Relaxed surfaces of HfPt2Li2Au (P4/mmm)

Miller indices refer to the conventional cell with roughly a = 3.3 Å, c = 8.5 Å. A slab's termination, or an adsorbate's site, needn't be the most stable one. Unless it was free, the lattice is the bulk crystal's, which may come from another functional.

A (001) slab (4 Au, 4 Hf, 8 Li and 8 Pt atoms), relaxed in r2SCAN:
24
Lattice="3.3117 0 0 0 6.6234 0 0 0 32.0536" pbc="T T F"
Au 1.656 4.968 7.578
Li 0 0.123 8.617
Li 0 3.189 8.617
Pt 1.656 1.656 10.289
Pt 1.656 4.968 10.27
Hf 0 0.012 11.732
Hf 0 3.3 11.732
Pt 1.656 4.968 13.232
Pt 1.656 1.656 13.272
Li 0 3.32 14.697
Li 0 6.615 14.697
Au 1.656 1.656 16.039
Au 1.656 4.968 16.015
Li 0 0.008 17.357
Li 0 3.303 17.357
Pt 1.656 1.656 18.822
Pt 1.656 4.968 18.781
Hf 0 3.323 20.322
Hf 0 6.612 20.322
Pt 1.656 1.656 21.783
Pt 1.656 4.968 21.764
Li 0 3.435 23.436
Li 0 6.501 23.436
Au 1.656 1.656 24.476

A (001) slab (2 Au, 2 Hf, 4 Li and 4 Pt atoms), relaxed in r2SCAN with the first 6 atoms held:
12
Lattice="3.3117 0 0 0 3.3117 0 0 0 30.737" pbc="T T F"
Hf 0 0 11.763
Pt 1.656 1.656 13.255
Li 0 0 14.71
Au 1.656 1.656 16.027
Li 0 0 17.343
Pt 1.656 1.656 18.798
Au 1.656 1.656 7.544
Li 0 0 8.638
Pt 1.656 1.656 10.289
Hf 0 0 20.332
Pt 1.656 1.656 21.794
Li 0 0 23.315

A (110) slab (5 Au, 5 Hf, 10 Li and 10 Pt atoms), relaxed in r2SCAN:
30
Lattice="4.6834 0 0 0 8.5268 0 0 0 24.3669" pbc="T T F"
Li 0 2.938 7.373
Li 0 5.589 7.373
Hf 0 0 7.54
Au 2.342 4.263 7.64
Pt 2.342 1.481 7.661
Pt 2.342 7.045 7.661
Pt 0 1.491 9.807
Au 0 4.263 9.776
Pt 0 7.036 9.807
Hf 2.342 0 9.854
Li 2.342 2.94 9.876
Li 2.342 5.587 9.876
Hf 0 0 12.183
Pt 2.342 1.499 12.183
Li 0 2.956 12.183
Au 2.342 4.263 12.183
Li 0 5.571 12.183
Pt 2.342 7.027 12.183
Hf 2.342 0 14.513
Li 2.342 2.94 14.491
Li 2.342 5.587 14.491
Pt 0 1.491 14.559
Au 0 4.263 14.591
Pt 0 7.036 14.559
Pt 2.342 1.481 16.706
Au 2.342 4.263 16.727
Pt 2.342 7.045 16.706
Hf 0 0 16.827
Li 0 2.938 16.994
Li 0 5.589 16.994

A (103) slab (5 Au, 5 Hf, 10 Li and 10 Pt atoms), relaxed in r2SCAN:
30
Lattice="3.3117 0 0 0 13.0924 0 0 0 23.7859" pbc="T T F"
Li 0 11.993 7.235
Li 0 3.329 7.258
Pt 1.656 5.597 7.63
Hf 0 7.841 7.643
Au 1.656 1.146 7.692
Pt 1.656 9.836 7.821
Li 0 0.96 9.629
Pt 1.656 3.198 9.644
Au 1.656 11.983 9.606
Hf 0 5.409 9.747
Li 0 9.851 9.835
Pt 1.656 7.63 9.886
Li 0 11.734 11.723
Pt 1.656 0.823 11.778
Hf 0 3.04 11.893
Au 1.656 9.586 11.893
Pt 1.656 5.258 12.008
Li 0 7.439 12.062
Pt 1.656 11.543 13.9
Hf 0 0.671 14.039
Li 0 9.322 13.951
Pt 1.656 2.883 14.141
Li 0 5.121 14.157
Au 1.656 7.19 14.179
Pt 1.656 9.337 15.965
Au 1.656 4.935 16.094
Hf 0 11.332 16.143
Pt 1.656 0.483 16.156
Li 0 2.751 16.528
Li 0 7.18 16.551

A (111) slab (10 Au, 10 Hf, 20 Li and 20 Pt atoms), relaxed in r2SCAN:
60
Lattice="9.1473 0 0 -2.3979 9.0547 0 0 0 26.2905" pbc="T T F"
Au 3.543 0.934 7.699
Li 3.727 3.591 7.799
Li 2.629 7.777 7.794
Pt 6.036 1.594 8.386
Pt 4.782 6.113 8.456
Hf 6.735 4.222 8.671
Hf 5.563 8.724 8.665
Pt -0.444 2.31 9.15
Pt -1.617 6.831 9.186
Li 1.561 0.416 9.333
Li 0.396 4.948 9.261
Au 2.126 2.978 9.78
Au 0.95 7.524 9.787
Li 4.021 1.066 10.14
Li 2.803 5.584 10.082
Pt 4.756 3.694 10.466
Pt 3.58 8.201 10.461
Hf 6.766 1.791 10.905
Hf 5.563 6.317 10.92
Pt 7.543 4.422 11.254
Pt 6.354 8.945 11.257
Li 0.343 2.52 11.696
Li -0.854 7.034 11.703
Au 2.175 0.565 11.994
Au 0.97 5.109 11.977
Li 2.793 3.171 12.366
Li 1.607 7.682 12.357
Pt 4.752 1.257 12.72
Pt 3.545 5.786 12.748
Hf 5.55 3.892 13.145
Hf 4.351 8.42 13.145
Pt 7.556 1.999 13.543
Pt 6.349 6.527 13.571
Li 0.346 0.103 13.933
Li -0.839 4.614 13.925
Au 0.984 2.675 14.313
Au -0.221 7.219 14.297
Li 2.808 0.751 14.588
Li 1.61 5.265 14.594
Pt 3.558 3.363 15.037
Pt 2.349 7.894 15.033
Hf 5.538 1.467 15.371
Hf 4.334 5.994 15.385
Pt 6.345 4.091 15.825
Pt 5.123 8.639 15.83
Li 8.298 2.201 16.208
Li 7.079 6.718 16.15
Au 1.003 0.26 16.504
Au -0.173 4.807 16.51
Li 1.558 2.837 17.03
Li 0.393 7.369 16.958
Pt 3.571 0.953 17.104
Pt 2.397 5.474 17.141
Hf 4.366 3.563 17.619
Hf 3.14 8.115 17.625
Pt 6.319 1.672 17.835
Pt 5.065 6.19 17.904
Li 8.472 0.008 18.497
Li 7.374 4.194 18.492
Au -1.589 6.851 18.592
